Relaxed crystal structures

RbGdCl4 (P2/c), relaxed in r2SCAN+rVV10:
{"group": "P2/c", "cell": {"a": 7.359, "b": 7.265, "c": 7.192, "beta": 99.08}, "sites": [["Rb", "2e", 0, 0.2316, 0.25], ["Gd", "2f", 0.5, 0.6746, 0.25], ["Cl", "4g", 0.2688, 0.0797, 0.6094], ["Cl", "4g", 0.2821, 0.4331, 0.0022]]}

RbAlCl4 (I41/a), relaxed in r2SCAN+rVV10:
{"group": "I4_1/a", "origin": 2, "cell": {"a": 6.694, "c": 15.767}, "sites": [["Rb", "4b", 0, 0.25, 0.625], ["Al", "4a", 0, 0.25, 0.125], ["Cl", "16f", 0.1212, 0.0141, 0.2018]]}

CsAlCl4 (I41/a), relaxed in r2SCAN+rVV10:
{"group": "I4_1/a", "origin": 2, "cell": {"a": 6.815, "c": 16.816}, "sites": [["Cs", "4b", 0, 0.25, 0.625], ["Al", "4a", 0, 0.25, 0.125], ["Cl", "16f", 0.0927, 0.009, 0.198]]}

CsBCl4 (I41/amd), relaxed in r2SCAN+rVV10:
{"group": "I4_1/amd", "origin": 2, "cell": {"a": 6.367, "c": 17.015}, "sites": [["Cs", "4a", 0, 0.75, 0.125], ["B", "4b", 0, 0.25, 0.375], ["Cl", "16h", 0, 0.0105, 0.3128]]}

NaBCl4 (I41/a), relaxed in r2SCAN+rVV10:
{"group": "I4_1/a", "origin": 2, "cell": {"a": 5.722, "c": 16.462}, "sites": [["Na", "4b", 0, 0.25, 0.625], ["B", "4a", 0, 0.25, 0.125], ["Cl", "16f", 0.142, 0.0241, 0.1897]]}

BaBeCl4 (I41/a), relaxed in r2SCAN+rVV10:
{"group": "I4_1/a", "origin": 2, "cell": {"a": 6.327, "c": 15.054}, "sites": [["Ba", "4b", 0, 0.25, 0.625], ["Be", "4a", 0, 0.25, 0.125], ["Cl", "16f", 0.1193, 0.0108, 0.2002]]}

MgBeCl4 (Cmcm), relaxed in r2SCAN+rVV10:
{"group": "Cmcm", "cell": {"a": 6.79, "b": 9.686, "c": 7.452}, "sites": [["Mg", "4a", 0, 0, 0], ["Be", "4c", 0, 0.352, 0.25], ["Cl", "8f", 0, 0.2516, 0.02], ["Cl", "8g", 0.2452, 0.4877, 0.25]]}

MgBeCl4 (Cmcm), relaxed in HSE06:
{"group": "Cmcm", "cell": {"a": 6.798, "b": 9.832, "c": 7.643}, "sites": [["Mg", "4a", 0, 0, 0], ["Be", "4c", 0, 0.3481, 0.25], ["Cl", "8f", 0, 0.2473, 0.0277], ["Cl", "8g", 0.246, 0.4807, 0.25]]}

MgBeCl4 (I-4), relaxed in r2SCAN+rVV10:
{"group": "I-4", "cell": {"a": 5.385, "c": 9.719}, "sites": [["Mg", "2a", 0, 0, 0], ["Be", "2c", 0, 0.5, 0.25], ["Cl", "8g", 0.2272, 0.2856, 0.1329]]}

MgBeCl4 (P-42c), relaxed in r2SCAN+rVV10:
{"group": "P-42c", "cell": {"a": 5.37, "c": 9.731}, "sites": [["Mg", "2e", 0, 0, 0], ["Be", "2b", 0.5, 0, 0.25], ["Cl", "8n", 0.2852, 0.2285, 0.1333]]}
